Relaxed structures from a DFT study of NH2NH adsorbed on W(110)

They can include metastable forms and reference structures, such as a clean host or a free molecule. Learned potentials proposed many of the starting structures, and made any amorphous part.

A slab (H3N2W64), relaxed in rev-vdW-DF2 with the first 32 atoms held:
69
Lattice="10.9878 0 0 -3.6626 10.3594 0 0 0 22.5" pbc="T T F"
W 0 0 6
W 2.747 0 6
W 5.494 0 6
W 8.241 0 6
W -0.916 2.59 6
W 1.831 2.59 6
W 4.578 2.59 6
W 7.325 2.59 6
W -1.831 5.18 6
W 0.916 5.18 6
W 3.663 5.18 6
W 6.41 5.18 6
W -2.747 7.769 6
W 0 7.769 6
W 2.747 7.769 6
W 5.494 7.769 6
W 0.916 1.295 8.243
W 3.663 1.295 8.243
W 6.41 1.295 8.243
W 9.156 1.295 8.243
W 0 3.885 8.243
W 2.747 3.885 8.243
W 5.494 3.885 8.243
W 8.241 3.885 8.243
W -0.916 6.475 8.243
W 1.831 6.475 8.243
W 4.578 6.475 8.243
W 7.325 6.475 8.243
W -1.831 9.064 8.243
W 0.916 9.064 8.243
W 3.663 9.064 8.243
W 6.41 9.064 8.243
W 2.76 0.003 10.483
W 5.497 0 10.489
W 1.833 2.593 10.488
W 4.577 2.589 10.492
W 7.325 2.587 10.485
W 10.071 2.59 10.479
W 0.917 5.18 10.484
W 3.662 5.18 10.489
W 6.404 5.164 10.471
W 9.148 5.182 10.485
W -0.002 7.78 10.492
W 2.748 7.772 10.486
W 5.501 7.763 10.499
W 8.236 7.772 10.51
W -3.652 10.357 10.498
W 4.581 10.354 10.485
W 0.928 1.332 12.639
W 8.245 3.894 12.65
W -0.88 6.461 12.644
W 4.57 6.471 12.644
W 3.663 1.283 12.659
W 6.416 1.29 12.651
W 9.174 1.305 12.654
W -0.001 3.893 12.657
W 2.753 3.883 12.66
W 5.491 3.881 12.651
W 7.351 6.436 12.716
W 1.836 6.475 12.659
W -1.83 9.033 12.734
W 0.895 9.057 12.662
W 3.678 9.059 12.659
W 6.389 9.127 12.702
N 7.698 8.728 14.364
N 7.533 7.335 14.791
H 7.671 9.358 15.176
H 8.357 7.011 15.319
H 6.687 7.246 15.373

A slab (H3N2W64), relaxed in rev-vdW-DF2 with the first 32 atoms held:
69
Lattice="10.9878 0 0 -3.6626 10.3594 0 0 0 22.5" pbc="T T F"
W 0 0 6
W 2.747 0 6
W 5.494 0 6
W 8.241 0 6
W -0.916 2.59 6
W 1.831 2.59 6
W 4.578 2.59 6
W 7.325 2.59 6
W -1.831 5.18 6
W 0.916 5.18 6
W 3.663 5.18 6
W 6.41 5.18 6
W -2.747 7.769 6
W 0 7.769 6
W 2.747 7.769 6
W 5.494 7.769 6
W 0.916 1.295 8.243
W 3.663 1.295 8.243
W 6.41 1.295 8.243
W 9.156 1.295 8.243
W 0 3.885 8.243
W 2.747 3.885 8.243
W 5.494 3.885 8.243
W 8.241 3.885 8.243
W -0.916 6.475 8.243
W 1.831 6.475 8.243
W 4.578 6.475 8.243
W 7.325 6.475 8.243
W -1.831 9.064 8.243
W 0.916 9.064 8.243
W 3.663 9.064 8.243
W 6.41 9.064 8.243
W 0.001 -0.001 10.49
W 2.746 -0.001 10.486
W -0.913 2.589 10.488
W 1.827 2.576 10.47
W 4.571 2.591 10.491
W 7.329 2.587 10.484
W -1.83 5.181 10.482
W 0.921 5.174 10.498
W 3.655 5.185 10.515
W 6.406 5.186 10.491
W -2.747 7.771 10.486
W 0.001 7.768 10.482
W 2.754 7.766 10.498
W 5.505 7.778 10.47
W 1.831 10.358 10.482
W 4.58 10.357 10.488
W 0.935 1.316 12.648
W 5.586 3.82 12.636
W 6.396 9.039 12.649
W 3.672 1.328 12.659
W 6.422 1.274 12.662
W 9.166 1.289 12.657
W 0.017 3.884 12.652
W 2.786 3.894 12.732
W 8.265 3.88 12.662
W 4.582 6.434 12.732
W -0.937 6.468 12.652
W 7.297 6.455 12.659
W 1.715 6.558 12.721
W 3.669 9.049 12.652
W -1.836 9.068 12.651
W 0.915 9.087 12.652
N 3.5 5.294 14.304
N 2.367 6.095 14.801
H 4.037 4.912 15.095
H 1.716 5.515 15.348
H 2.697 6.9 15.349
